Relaxed structures from a DFT study of these cases:
- tetrakis(dimethylamido)hafnium adsorbed on a full inhibitor layer of methanethiol (bound by MeSH + OH* → CH3S* + H2O; 3.3 per nm²) on amorphous HfO2 with 6.7 OH per nm²
- the reaction O-H* + Hf(NMe2)4 → O-Hf(NMe2)3* + HNMe2 (Hf(NMe2)4 = tetrakis(dimethylamido)hafnium) at a full inhibitor layer of methanethiol (bound by MeSH + OH* → CH3S* + H2O; 3.3 per nm²) on amorphous HfO2 with 6.7 OH per nm²
- the reaction Hf(NMe2)4 → HfC8H24N4(H)* (in which the surface's O-H bond parts, with what it took from the surface in brackets; Hf(NMe2)4 = tetrakis(dimethylamido)hafnium) at a full inhibitor layer of methanethiol (bound by MeSH + OH* → CH3S* + H2O; 3.3 per nm²) on amorphous HfO2 with 6.7 OH per nm²
- the reaction [CH3S]* + Hf(NMe2)4 → NMe2* + [CH3S]Hf(NMe2)3 (Hf(NMe2)4 = tetrakis(dimethylamido)hafnium) at a full inhibitor layer of methanethiol (bound by MeSH + OH* → CH3S* + H2O; 3.3 per nm²) on amorphous HfO2 with 6.7 OH per nm²
- tetrakis(dimethylamido)hafnium adsorbed on a full inhibitor layer of methanethiol (bound by MeSH + OH* → CH3S* + H2O; 3.3 per nm²), less one molecule per cell, on amorphous HfO2 with 6.7 OH per nm²
- the reaction O-H* + Hf(NMe2)4 → O-Hf(NMe2)3* + HNMe2 (Hf(NMe2)4 = tetrakis(dimethylamido)hafnium) at a full inhibitor layer of methanethiol (bound by MeSH + OH* → CH3S* + H2O; 3.3 per nm²), less one molecule per cell, on amorphous HfO2 with 6.7 OH per nm²
- the reaction [CH3S]* + Hf(NMe2)4 → NMe2* + [CH3S]Hf(NMe2)3 (Hf(NMe2)4 = tetrakis(dimethylamido)hafnium) at a full inhibitor layer of methanethiol (bound by MeSH + OH* → CH3S* + H2O; 3.3 per nm²), less one molecule per cell, on amorphous HfO2 with 6.7 OH per nm²
- the reaction Hf(NMe2)4 → HfC8H24N4(H)* (in which the surface's O-H bond parts, with what it took from the surface in brackets; Hf(NMe2)4 = tetrakis(dimethylamido)hafnium) at a full inhibitor layer of methanethiol (bound by MeSH + OH* → CH3S* + H2O; 3.3 per nm²), less one molecule per cell, on amorphous HfO2 with 6.7 OH per nm²

They can include metastable forms and reference structures, such as a clean host or a free molecule. Learned potentials proposed many of the starting structures, and made any amorphous part.

A slab (C11H44Hf29N4O60S3), relaxed in r2SCAN+rVV10 with the first 49 atoms held:
151
Lattice="11.0452 0 0 -0.3012 10.8186 0 0 0 32.5" pbc="T T F"
H 3.936 6.808 6
O 4.147 7.473 6.655
H 0.503 1.544 7.021
H 2.618 3.776 7.005
O 1.034 0.885 7.479
O 1.971 3.436 7.627
H 6.892 8.544 7.691
O 1.544 9.102 7.869
O 9.528 8.735 8.066
Hf 3.057 7.979 8.209
H 4.377 10.627 8.22
O 2.018 6.307 8.3
O 4.565 9.685 8.312
O 6.901 8.257 8.61
Hf -0.088 9.996 8.559
O 10.165 4.413 8.75
Hf 2.333 1.742 8.914
O 4.261 1.958 8.916
Hf 1.026 4.792 8.981
H 6.879 6.044 8.958
O 9.872 0.572 9.287
O 6.962 5.309 9.578
O 7.571 2.533 9.751
Hf 8.725 8.243 9.782
O 1.72 0.124 9.932
Hf 5.617 9.168 10.042
O 1.548 3.061 10.13
Hf 8.717 4.309 10.109
O 3.958 7.954 10.117
Hf 5.618 2.347 10.356
O 9.403 6.454 10.389
O 10.53 9.066 10.431
O 5.564 0.263 10.567
Hf 8.797 1.012 10.78
O 7.66 9.826 10.836
O 0.983 5.385 10.872
O 5.046 4.194 10.951
O 6.887 7.56 10.973
O 9.74 2.813 11.216
Hf 6.206 5.764 11.69
O 1.466 8.172 11.661
Hf 0.733 10.249 11.7
Hf -0.152 6.857 11.828
Hf 0.517 3.438 11.92
O 7.726 4.499 11.956
O 4.279 2.079 12.061
O 6.846 1.814 12.203
Hf 3.387 7.977 12.179
O 5.192 9.052 12.168
O 9.988 0.185 12.242
O 1.017 1.503 12.356
O 4.188 6.155 12.368
O 10.284 5.038 12.62
O 2.809 10.192 12.594
Hf 5.121 0.311 12.681
Hf 7.386 8.71 12.734
Hf 4.027 3.961 12.802
O 9.405 8.125 12.797
O 2.047 4.131 13.185
O 6.866 6.85 13.379
O 6.66 10.446 13.527
Hf 7.389 3.187 13.593
O 5.774 4.389 13.627
O 0.434 9.894 13.714
O 0.382 6.859 13.923
Hf 10.783 1.076 13.979
O 8.841 1.786 14.234
O -0.019 3.147 14.251
O 3.03 8.07 14.256
O 3.8 2.769 14.538
Hf 10.275 5.126 14.607
O 4.436 0.159 14.657
Hf 10.131 8.597 14.747
O 8.277 4.734 14.814
Hf 2.222 10.101 14.752
O 7.891 8.702 14.91
H 4.813 7.52 14.987
Hf 7.879 0.252 15.129
O 1.569 1.168 15.064
O 6.493 1.925 15.079
Hf 1.935 3.323 15.15
Hf 7.468 6.647 15.267
O 9.573 10.533 15.311
O 3.308 5.216 15.413
Hf 1.89 6.834 15.418
O 9.489 6.827 15.629
O 5.416 7.143 15.652
O 0.919 8.604 15.842
O 0.833 5.036 15.854
Hf 4.645 1.738 16
H 9.56 3.083 16.487
H 6.349 3.587 16.754
Hf 4.596 5.594 16.836
O 2.89 2.701 16.934
O 5.389 3.606 16.86
H 9.909 1.444 17.064
O 6.75 5.918 17.137
O 3.088 7.129 17.121
S 3.108 10.475 17.222
H 5.668 8.863 17.296
C 9.897 2.499 17.363
H 3.195 8.043 17.439
S 6.809 0.309 17.456
H 1.166 0.457 17.64
H 10.95 2.785 17.558
H 9.162 9.801 17.561
H 3.036 3.286 17.715
H 7.287 5.39 17.738
C 6.115 9.462 18.086
H 9.023 4.8 18.152
C 2 0.14 18.265
H 10.571 9.137 18.385
N 9.05 2.713 18.506
H 9.02 8.314 18.527
H 7.026 8.999 18.455
C 9.49 9.315 18.482
H 2.309 0.964 18.905
H 1.561 5.807 18.929
H 5.409 9.589 18.902
H 1.407 10.107 18.875
C 9.181 4.073 18.975
S 3.783 4.842 19.101
H 10.192 4.296 19.356
H 5.99 2.765 19.596
N 9.164 10.117 19.64
H 4.771 1.496 19.729
C 2.361 5.833 19.667
Hf 8.51 1.133 19.768
H 8.47 4.29 19.777
H 2.654 6.867 19.842
H 0.182 1.832 20.294
C 5.613 1.98 20.259
N 6.651 1.033 20.591
H 2.009 5.397 20.601
H 10.69 9.236 20.821
C 9.606 9.432 20.842
H 9.108 8.454 20.954
H 5.197 2.473 21.149
H 5.047 10.263 21.114
C 10.887 2.011 21.321
N 9.453 1.828 21.43
C 6.202 0.017 21.512
H 0.145 3.033 21.595
H 9.392 10.026 21.732
H 6.704 10.125 21.728
H 0.396 1.32 21.975
H 5.873 0.451 22.469
H 7.899 1.984 22.815
C 8.981 2.105 22.765
H 9.225 3.133 23.075
H 9.438 1.433 23.51

A slab (C11H44Hf29N4O60S3), relaxed in r2SCAN+rVV10 with the first 49 atoms held:
151
Lattice="11.0452 0 0 -0.3012 10.8186 0 0 0 32.5" pbc="T T F"
H 3.936 6.808 6
O 4.147 7.473 6.655
H 0.503 1.544 7.021
H 2.618 3.776 7.005
O 1.034 0.885 7.479
O 1.971 3.436 7.627
H 6.892 8.544 7.691
O 1.544 9.102 7.869
O 9.528 8.735 8.066
Hf 3.057 7.979 8.209
H 4.377 10.627 8.22
O 2.018 6.307 8.3
O 4.565 9.685 8.312
O 6.901 8.257 8.61
Hf -0.088 9.996 8.559
O 10.165 4.413 8.75
Hf 2.333 1.742 8.914
O 4.261 1.958 8.916
Hf 1.026 4.792 8.981
H 6.879 6.044 8.958
O 9.872 0.572 9.287
O 6.962 5.309 9.578
O 7.571 2.533 9.751
Hf 8.725 8.243 9.782
O 1.72 0.124 9.932
Hf 5.617 9.168 10.042
O 1.548 3.061 10.13
Hf 8.717 4.309 10.109
O 3.958 7.954 10.117
Hf 5.618 2.347 10.356
O 9.403 6.454 10.389
O 10.53 9.066 10.431
O 5.564 0.263 10.567
Hf 8.797 1.012 10.78
O 7.66 9.826 10.836
O 0.983 5.385 10.872
O 5.046 4.194 10.951
O 6.887 7.56 10.973
O 9.74 2.813 11.216
Hf 6.206 5.764 11.69
O 1.466 8.172 11.661
Hf 0.733 10.249 11.7
Hf -0.152 6.857 11.828
Hf 0.517 3.438 11.92
O 7.726 4.499 11.956
O 4.279 2.079 12.061
O 6.846 1.814 12.203
Hf 3.387 7.977 12.179
O 5.192 9.052 12.168
O 9.971 0.19 12.26
O 1.005 1.503 12.363
O 4.184 6.154 12.366
O 10.286 5.032 12.614
O 2.801 10.19 12.586
Hf 5.128 0.315 12.68
Hf 7.383 8.711 12.736
Hf 4.027 3.963 12.803
O 9.402 8.122 12.797
O 2.041 4.136 13.184
O 6.855 6.855 13.379
O 6.66 10.447 13.537
Hf 7.386 3.181 13.6
O 5.777 4.39 13.624
O 0.425 9.895 13.715
O 0.39 6.852 13.916
Hf 10.776 1.072 13.998
O 8.839 1.784 14.282
O -0.025 3.144 14.274
O 3.031 8.077 14.255
O 3.794 2.772 14.53
O 4.416 0.166 14.643
Hf 10.278 5.126 14.597
Hf 10.127 8.601 14.745
Hf 2.222 10.099 14.74
O 8.285 4.729 14.79
O 7.896 8.705 14.917
H 4.819 7.579 14.997
O 1.575 1.169 15.063
O 6.476 1.924 15.068
Hf 1.939 3.328 15.142
Hf 7.878 0.235 15.154
Hf 7.47 6.637 15.269
O 3.321 5.23 15.407
Hf 1.899 6.825 15.411
O 9.578 10.529 15.354
O 9.491 6.823 15.614
O 5.422 7.199 15.659
O 0.912 8.59 15.84
O 0.836 5.036 15.855
Hf 4.634 1.724 15.996
H 6.305 3.651 16.688
O 5.347 3.626 16.802
Hf 4.633 5.631 16.821
O 2.872 2.703 16.94
O 6.78 5.889 17.101
O 3.079 7.121 17.137
H 9.241 4.019 17.15
S 3.06 10.438 17.225
S 6.695 0.385 17.405
H 3.183 8.048 17.423
H 5.917 8.824 17.481
H 3.032 3.288 17.709
H 1.475 0.995 17.775
H 7.374 5.475 17.827
H 10.172 5.33 17.903
H 10.373 8.175 17.86
H 0.798 10.073 17.911
C 1.833 0.029 18.121
C 9.57 4.443 18.116
H 8.674 7.795 18.171
C 6.136 9.596 18.219
H 7.421 2.988 18.369
H 10.223 3.687 18.579
C 9.563 8.281 18.597
H 9.341 9.355 18.693
H 7.029 9.339 18.782
N 8.416 4.774 18.949
H 5.29 9.697 18.894
S 3.938 4.859 19.122
H 2.045 0.068 19.189
C 7.664 3.56 19.273
H 1.838 6.066 19.281
H 0.905 8.254 19.744
H 6.717 3.806 19.757
H 8.235 2.877 19.92
C 2.756 6.026 19.865
H 3.181 7.027 19.92
N 9.921 7.68 19.869
C 0.056 8.292 20.441
Hf 8.743 6.168 20.509
H 0.053 4.505 20.583
H -0.117 9.352 20.679
H 2.529 5.684 20.874
H 5.527 8.313 21.052
H 7.181 8.952 21.125
N 7.048 6.874 21.344
H 0.343 7.777 21.36
H 5.225 5.787 21.453
C 6.508 8.199 21.538
C 10.861 4.411 21.649
H 6.669 4.858 21.847
H 10.686 3.345 21.855
C 6.206 5.85 21.939
N 9.719 5.231 22.007
H 0.716 4.71 22.206
H 6.368 8.421 22.606
H 6.056 6.035 23.013
C 9.428 5.171 23.422
H 8.568 5.798 23.661
H 9.208 4.144 23.751
H 10.281 5.525 24.02

A slab (C11H44Hf29N4O60S3), relaxed in r2SCAN+rVV10 with the first 49 atoms held:
151
Lattice="11.0452 0 0 -0.3012 10.8186 0 0 0 32.5" pbc="T T F"
H 3.936 6.808 6
O 4.147 7.473 6.655
H 0.503 1.544 7.021
H 2.618 3.776 7.005
O 1.034 0.885 7.479
O 1.971 3.436 7.627
H 6.892 8.544 7.691
O 1.544 9.102 7.869
O 9.528 8.735 8.066
Hf 3.057 7.979 8.209
H 4.377 10.627 8.22
O 2.018 6.307 8.3
O 4.565 9.685 8.312
O 6.901 8.257 8.61
Hf -0.088 9.996 8.559
O 10.165 4.413 8.75
Hf 2.333 1.742 8.914
O 4.261 1.958 8.916
Hf 1.026 4.792 8.981
H 6.879 6.044 8.958
O 9.872 0.572 9.287
O 6.962 5.309 9.578
O 7.571 2.533 9.751
Hf 8.725 8.243 9.782
O 1.72 0.124 9.932
Hf 5.617 9.168 10.042
O 1.548 3.061 10.13
Hf 8.717 4.309 10.109
O 3.958 7.954 10.117
Hf 5.618 2.347 10.356
O 9.403 6.454 10.389
O 10.53 9.066 10.431
O 5.564 0.263 10.567
Hf 8.797 1.012 10.78
O 7.66 9.826 10.836
O 0.983 5.385 10.872
O 5.046 4.194 10.951
O 6.887 7.56 10.973
O 9.74 2.813 11.216
Hf 6.206 5.764 11.69
O 1.466 8.172 11.661
Hf 0.733 10.249 11.7
Hf -0.152 6.857 11.828
Hf 0.517 3.438 11.92
O 7.726 4.499 11.956
O 4.279 2.079 12.061
O 6.846 1.814 12.203
Hf 3.387 7.977 12.179
O 5.192 9.052 12.168
O 9.974 0.194 12.256
O 1.008 1.505 12.36
O 4.19 6.155 12.369
O 10.277 5.033 12.612
O 2.801 10.188 12.587
Hf 5.125 0.312 12.677
Hf 7.383 8.693 12.747
Hf 4.025 3.962 12.801
O 9.408 8.131 12.804
O 2.039 4.144 13.186
O 6.883 6.837 13.393
O 6.661 10.445 13.53
Hf 7.395 3.186 13.578
O 5.776 4.382 13.624
O 0.419 9.897 13.715
O 0.39 6.847 13.919
Hf 10.775 1.074 13.991
O 3.03 8.067 14.249
O 8.837 1.793 14.277
O -0.028 3.147 14.27
O 3.784 2.769 14.518
O 4.416 0.153 14.649
Hf 10.267 5.127 14.594
Hf 2.21 10.085 14.743
O 8.271 4.722 14.832
Hf 10.123 8.602 14.753
H 4.796 7.486 14.885
O 7.894 8.707 14.928
O 6.468 1.944 15.049
Hf 7.871 0.243 15.137
O 1.572 1.171 15.051
Hf 1.935 3.329 15.142
Hf 7.462 6.645 15.331
O 3.32 5.234 15.422
Hf 1.899 6.819 15.415
O 9.572 10.539 15.351
O 9.493 6.817 15.612
O 5.395 7.159 15.579
O 0.934 8.598 15.824
O 0.819 5.033 15.863
Hf 4.61 1.708 15.985
H 6.233 3.656 16.255
H 8.193 3.063 16.731
O 5.394 3.647 16.741
Hf 4.658 5.651 16.819
O 2.876 2.688 16.927
O 3.098 7.134 17.136
H 5.326 8.968 17.136
O 6.804 5.985 17.215
S 3.007 10.482 17.238
S 6.634 0.329 17.357
H 1.135 0.684 17.437
H 3.159 8.057 17.441
H 10.203 8.8 17.616
C 8.614 3.12 17.734
H 3.044 3.298 17.683
H 9.497 3.766 17.683
H 10.432 7.055 17.794
H 6.912 8.886 17.935
C 5.977 9.442 17.864
H 8.937 2.119 18.029
C 1.794 0.149 18.117
H 6.713 3.648 18.183
C 10.141 7.961 18.328
H 1.006 10.065 18.479
N 7.604 3.659 18.679
H 5.485 9.479 18.833
N 8.828 7.841 18.915
H 2.065 0.793 18.952
S 3.857 4.772 19.059
H 1.646 5.772 19.053
Hf 7.926 5.978 19.088
H -0.138 8.158 19.097
H 8.577 9.937 19.113
H 10.054 3.22 19.581
H 5.341 7.457 19.574
H 7.309 1.797 19.668
C 2.523 5.836 19.695
H 2.842 6.875 19.741
C 8.563 9.016 19.718
C 7.38 2.862 19.905
H 0.382 4.215 20.029
N 9.564 5.214 20.131
C 10.37 4.015 20.246
H 7.592 8.957 20.209
H 6.437 3.192 20.343
H 9.329 9.145 20.502
H 8.174 3.03 20.625
C 5.575 7.178 20.605
H 2.27 5.492 20.696
N 6.718 6.295 20.665
H 0.062 6.48 20.885
H 4.686 6.69 21.018
C 10.081 6.163 21.114
H 9.461 7.056 21.182
H 5.748 8.104 21.176
H 10.337 3.612 21.272
C 6.89 5.782 22.009
H 7.747 5.112 22.058
H 10.104 5.703 22.114
H 5.995 5.226 22.323
H 7.043 6.594 22.735

A slab (C9H37Hf29N3O60S3), relaxed in r2SCAN+rVV10 with the first 49 atoms held:
141
Lattice="11.0452 0 0 -0.3012 10.8186 0 0 0 32.5" pbc="T T F"
H 3.936 6.808 6
O 4.147 7.473 6.655
H 0.503 1.544 7.021
H 2.618 3.776 7.005
O 1.034 0.885 7.479
O 1.971 3.436 7.627
H 6.892 8.544 7.691
O 1.544 9.102 7.869
O 9.528 8.735 8.066
Hf 3.057 7.979 8.209
H 4.377 10.627 8.22
O 2.018 6.307 8.3
O 4.565 9.685 8.312
O 6.901 8.257 8.61
Hf -0.088 9.996 8.559
O 10.165 4.413 8.75
Hf 2.333 1.742 8.914
O 4.261 1.958 8.916
Hf 1.026 4.792 8.981
H 6.879 6.044 8.958
O 9.872 0.572 9.287
O 6.962 5.309 9.578
O 7.571 2.533 9.751
Hf 8.725 8.243 9.782
O 1.72 0.124 9.932
Hf 5.617 9.168 10.042
O 1.548 3.061 10.13
Hf 8.717 4.309 10.109
O 3.958 7.954 10.117
Hf 5.618 2.347 10.356
O 9.403 6.454 10.389
O 10.53 9.066 10.431
O 5.564 0.263 10.567
Hf 8.797 1.012 10.78
O 7.66 9.826 10.836
O 0.983 5.385 10.872
O 5.046 4.194 10.951
O 6.887 7.56 10.973
O 9.74 2.813 11.216
Hf 6.206 5.764 11.69
O 1.466 8.172 11.661
Hf 0.733 10.249 11.7
Hf -0.152 6.857 11.828
Hf 0.517 3.438 11.92
O 7.726 4.499 11.956
O 4.279 2.079 12.061
O 6.846 1.814 12.203
Hf 3.387 7.977 12.179
O 5.192 9.052 12.168
O 9.976 0.183 12.253
O 1.006 1.502 12.362
O 4.176 6.15 12.362
O 10.304 5.038 12.635
O 2.801 10.192 12.589
Hf 5.124 0.314 12.68
Hf 7.388 8.724 12.726
Hf 4.033 3.964 12.806
O 9.404 8.11 12.811
O 2.05 4.127 13.188
O 6.821 6.876 13.353
O 6.66 10.448 13.539
Hf 7.393 3.181 13.598
O 5.785 4.4 13.626
O 0.425 9.889 13.719
O 0.373 6.864 13.948
Hf 10.778 1.068 13.994
O 8.84 1.775 14.26
O -0.019 3.142 14.278
O 3.042 8.079 14.253
O 3.812 2.774 14.537
O 4.424 0.171 14.646
Hf 10.292 5.12 14.63
Hf 2.226 10.098 14.744
O 8.295 4.732 14.767
Hf 10.14 8.587 14.768
O 7.906 8.699 14.902
H 4.828 7.629 15.032
O 1.579 1.168 15.062
O 6.497 1.926 15.083
Hf 1.953 3.317 15.145
Hf 7.882 0.235 15.154
Hf 7.457 6.641 15.216
O 3.363 5.239 15.426
Hf 1.926 6.827 15.423
O 9.581 10.529 15.352
O 9.47 6.808 15.691
O 5.446 7.235 15.673
O 0.88 5.036 15.84
O 0.936 8.595 15.847
Hf 4.654 1.727 16.007
H 10.185 2.54 16.812
O 5.372 3.632 16.831
H 6.335 3.643 16.775
Hf 4.682 5.645 16.824
O 2.891 2.699 16.947
H 8.46 2.908 16.933
O 6.884 5.872 17.062
O 3.119 7.145 17.126
S 3.083 10.458 17.223
S 6.709 0.387 17.42
H 3.223 8.07 17.416
H 8.73 8.754 17.396
H 1.132 0.474 17.498
C 9.396 2.895 17.5
H 5.987 8.821 17.597
H 3.051 3.301 17.702
H 10.46 8.84 17.785
N 9.705 4.202 18.029
H 0.754 3.895 18.098
C 1.896 0.086 18.169
C 9.456 8.707 18.212
H 9.302 2.134 18.289
C 6.141 9.635 18.306
Hf 8.415 5.736 18.385
C -0.079 4.187 18.749
H 1.228 10.013 18.675
H 2.16 0.848 18.899
N 9.334 7.465 18.947
H 7.002 9.43 18.937
H 9.259 9.579 18.855
H 5.248 9.749 18.916
S 3.966 4.918 19.122
H 0.157 5.18 19.14
H 2.076 6.434 19.24
H 10.936 3.483 19.594
H 7.842 3.073 19.847
C 2.885 6.153 19.909
H 0.124 7.674 19.993
N 7.584 5.143 20.12
H 3.455 7.046 20.167
C 10.097 7.513 20.181
H 6.321 3.534 20.627
C 7.39 3.773 20.553
H 9.991 6.58 20.741
H 7.105 7.109 20.696
H 2.479 5.718 20.821
H 9.753 8.331 20.831
C 6.958 6.079 21.034
H 5.878 5.894 21.108
H 7.844 3.599 21.54
H 7.386 5.994 22.044

A slab (C3H20Hf28O60S3), relaxed in r2SCAN+rVV10 with the first 49 atoms held:
114
Lattice="11.0452 0 0 -0.3012 10.8186 0 0 0 27.5" pbc="T T F"
H 3.936 6.808 6
O 4.147 7.473 6.655
H 0.503 1.544 7.021
H 2.618 3.776 7.005
O 1.034 0.885 7.479
O 1.971 3.436 7.627
H 6.892 8.544 7.691
O 1.544 9.102 7.869
O 9.528 8.735 8.066
Hf 3.057 7.979 8.209
H 4.377 10.627 8.22
O 2.018 6.307 8.3
O 4.565 9.685 8.312
O 6.901 8.257 8.61
Hf -0.088 9.996 8.559
O 10.165 4.413 8.75
Hf 2.333 1.742 8.914
O 4.261 1.958 8.916
Hf 1.026 4.792 8.981
H 6.879 6.044 8.958
O 9.872 0.572 9.287
O 6.962 5.309 9.578
O 7.571 2.533 9.751
Hf 8.725 8.243 9.782
O 1.72 0.124 9.932
Hf 5.617 9.168 10.042
O 1.548 3.061 10.13
Hf 8.717 4.309 10.109
O 3.958 7.954 10.117
Hf 5.618 2.347 10.356
O 9.403 6.454 10.389
O 10.53 9.066 10.431
O 5.564 0.263 10.567
Hf 8.797 1.012 10.78
O 7.66 9.826 10.836
O 0.983 5.385 10.872
O 5.046 4.194 10.951
O 6.887 7.56 10.973
O 9.74 2.813 11.215
Hf 6.206 5.764 11.69
O 1.466 8.172 11.661
Hf 0.733 10.249 11.7
Hf -0.152 6.857 11.828
Hf 0.517 3.438 11.92
O 7.726 4.499 11.956
O 4.279 2.079 12.061
O 6.846 1.814 12.203
Hf 3.387 7.977 12.179
O 5.192 9.052 12.168
O 9.976 0.189 12.255
O 1.013 1.501 12.363
O 4.186 6.155 12.367
O 10.279 5.034 12.605
O 2.804 10.184 12.592
Hf 5.126 0.314 12.683
Hf 7.383 8.715 12.735
Hf 4.032 3.963 12.806
O 9.4 8.124 12.801
O 2.046 4.141 13.178
O 6.849 6.857 13.385
O 6.662 10.449 13.529
Hf 7.391 3.179 13.591
O 5.782 4.391 13.618
O 0.429 9.898 13.716
O 0.378 6.851 13.917
Hf 10.78 1.074 13.994
O -0.022 3.15 14.242
O 8.844 1.791 14.282
O 3.034 8.067 14.268
O 3.79 2.779 14.541
O 4.416 0.159 14.649
Hf 10.262 5.13 14.589
Hf 2.222 10.082 14.75
O 8.276 4.728 14.816
Hf 10.131 8.603 14.751
O 7.884 8.706 14.917
O 6.472 1.914 15.034
H 4.793 7.494 15.043
Hf 7.88 0.239 15.148
O 1.556 1.176 15.085
Hf 1.93 3.345 15.128
Hf 7.468 6.646 15.266
O 9.577 10.529 15.347
O 3.286 5.217 15.421
Hf 1.885 6.805 15.412
O 9.484 6.829 15.62
O 5.405 7.128 15.708
O 0.915 8.597 15.837
O 0.795 5.019 15.853
Hf 4.651 1.726 15.99
H 6.335 3.626 16.58
O 5.389 3.612 16.763
Hf 4.623 5.591 16.881
O 2.93 2.808 16.954
O 6.793 5.881 17.113
O 2.958 6.974 17.185
S 3.071 10.47 17.235
S 6.728 0.423 17.4
H 1.178 0.648 17.508
H 5.771 8.907 17.54
H 2.464 2.338 17.651
H 7.284 5.355 17.749
H 3.04 7.76 17.738
C 1.828 0.026 18.124
C 6.248 9.617 18.212
H 1.011 9.906 18.317
H 7.233 9.257 18.501
H 2.055 0.511 19.074
H 5.631 9.742 19.099
H 2.231 5.622 19.217
S 4.666 5.645 19.37
H 2.873 4.078 19.821
C 2.977 5.162 19.864
H 2.809 5.488 20.889

A slab (C11H44Hf29N4O60S3), relaxed in r2SCAN+rVV10 with the first 49 atoms held:
151
Lattice="11.0452 0 0 -0.3012 10.8186 0 0 0 32.5" pbc="T T F"
H 3.936 6.808 6
O 4.147 7.473 6.655
H 0.503 1.544 7.021
H 2.618 3.776 7.005
O 1.034 0.885 7.479
O 1.971 3.436 7.627
H 6.892 8.544 7.691
O 1.544 9.102 7.869
O 9.528 8.735 8.066
Hf 3.057 7.979 8.209
H 4.377 10.627 8.22
O 2.018 6.307 8.3
O 4.565 9.685 8.312
O 6.901 8.257 8.61
Hf -0.088 9.996 8.559
O 10.165 4.413 8.75
Hf 2.333 1.742 8.914
O 4.261 1.958 8.916
Hf 1.026 4.792 8.981
H 6.879 6.044 8.958
O 9.872 0.572 9.287
O 6.962 5.309 9.578
O 7.571 2.533 9.751
Hf 8.725 8.243 9.782
O 1.72 0.124 9.932
Hf 5.617 9.168 10.042
O 1.548 3.061 10.13
Hf 8.717 4.309 10.109
O 3.958 7.954 10.117
Hf 5.618 2.347 10.356
O 9.403 6.454 10.389
O 10.53 9.066 10.431
O 5.564 0.263 10.567
Hf 8.797 1.012 10.78
O 7.66 9.826 10.836
O 0.983 5.385 10.872
O 5.046 4.194 10.951
O 6.887 7.56 10.973
O 9.74 2.813 11.216
Hf 6.206 5.764 11.69
O 1.466 8.172 11.661
Hf 0.733 10.249 11.7
Hf -0.152 6.857 11.828
Hf 0.517 3.438 11.92
O 7.726 4.499 11.956
O 4.279 2.079 12.061
O 6.846 1.814 12.203
Hf 3.387 7.977 12.179
O 5.192 9.052 12.168
O 9.978 0.187 12.256
O 1.013 1.501 12.368
O 4.179 6.152 12.366
O 10.29 5.035 12.605
O 2.8 10.186 12.594
Hf 5.133 0.315 12.679
Hf 7.38 8.705 12.742
Hf 4.033 3.968 12.805
O 9.405 8.116 12.806
O 2.046 4.13 13.178
O 6.842 6.855 13.371
O 6.658 10.45 13.531
Hf 7.394 3.181 13.6
O 5.781 4.386 13.631
O 0.427 9.893 13.718
O 0.393 6.85 13.925
Hf 10.778 1.069 13.996
O 8.84 1.772 14.28
O -0.022 3.146 14.259
O 3.02 8.078 14.264
O 3.797 2.783 14.545
O 4.415 0.161 14.649
Hf 10.275 5.133 14.589
Hf 2.221 10.08 14.739
O 8.311 4.711 14.769
Hf 10.125 8.595 14.757
O 7.899 8.727 14.917
H 4.75 7.651 14.973
O 1.56 1.171 15.087
O 6.478 1.918 15.07
Hf 1.93 3.338 15.128
Hf 7.89 0.216 15.151
Hf 7.455 6.621 15.276
O 3.314 5.24 15.385
Hf 1.893 6.805 15.422
O 9.592 10.532 15.367
O 9.487 6.823 15.633
O 5.367 7.268 15.622
O 0.815 5.02 15.868
O 0.921 8.591 15.851
Hf 4.65 1.728 15.984
H 6.268 3.702 16.676
O 5.32 3.606 16.845
Hf 4.7 5.679 16.78
O 6.728 5.776 16.907
O 2.888 2.759 16.953
O 3.02 7.003 17.213
S 3.084 10.428 17.244
S 6.739 0.397 17.42
H 1.165 0.554 17.511
H 9.154 3.846 17.504
H 5.928 8.845 17.547
H 2.396 2.207 17.567
H 3.14 7.897 17.571
C 1.523 10.756 18.125
H 7.386 5.106 18.228
H 7.982 2.741 18.259
C 6.278 9.599 18.25
H 1.023 9.803 18.291
C 8.675 3.563 18.45
H 9.483 6.085 18.466
H 7.249 9.315 18.656
H 4.696 2.777 18.965
N 7.956 4.718 19.019
H 2.03 0.413 19.085
H 5.556 9.695 19.058
H 9.433 3.214 19.151
C 8.899 5.805 19.351
S 5.001 5.881 19.373
H 2.67 6.37 19.674
H 8.341 6.679 19.69
H 4.534 1.245 19.847
C 4.37 2.334 19.907
H 3.281 2.494 19.982
H 9.581 5.485 20.14
C 3.427 5.882 20.285
H 8.757 1.12 20.523
H 3.129 4.859 20.51
H 7.013 1.154 20.826
Hf 6.612 4.227 20.811
N 5.069 2.928 21.022
C 7.982 1.448 21.235
H 3.561 6.43 21.216
H 6.554 7.271 21.281
H 10.15 3.027 21.361
N 8.027 2.879 21.463
C 9.304 3.256 22.032
H 8.148 0.888 22.168
H 4.853 1.277 22.325
C 4.659 2.36 22.286
H 9.331 4.325 22.256
C 6.735 6.94 22.305
N 6.79 5.492 22.389
H 3.582 2.504 22.461
H 7.673 7.398 22.656
H 5.924 7.346 22.929
H 9.499 2.714 22.971
H 5.194 2.824 23.116
H 7.102 3.983 23.817
C 6.986 5.066 23.761
H 7.888 5.523 24.194
H 6.138 5.358 24.399
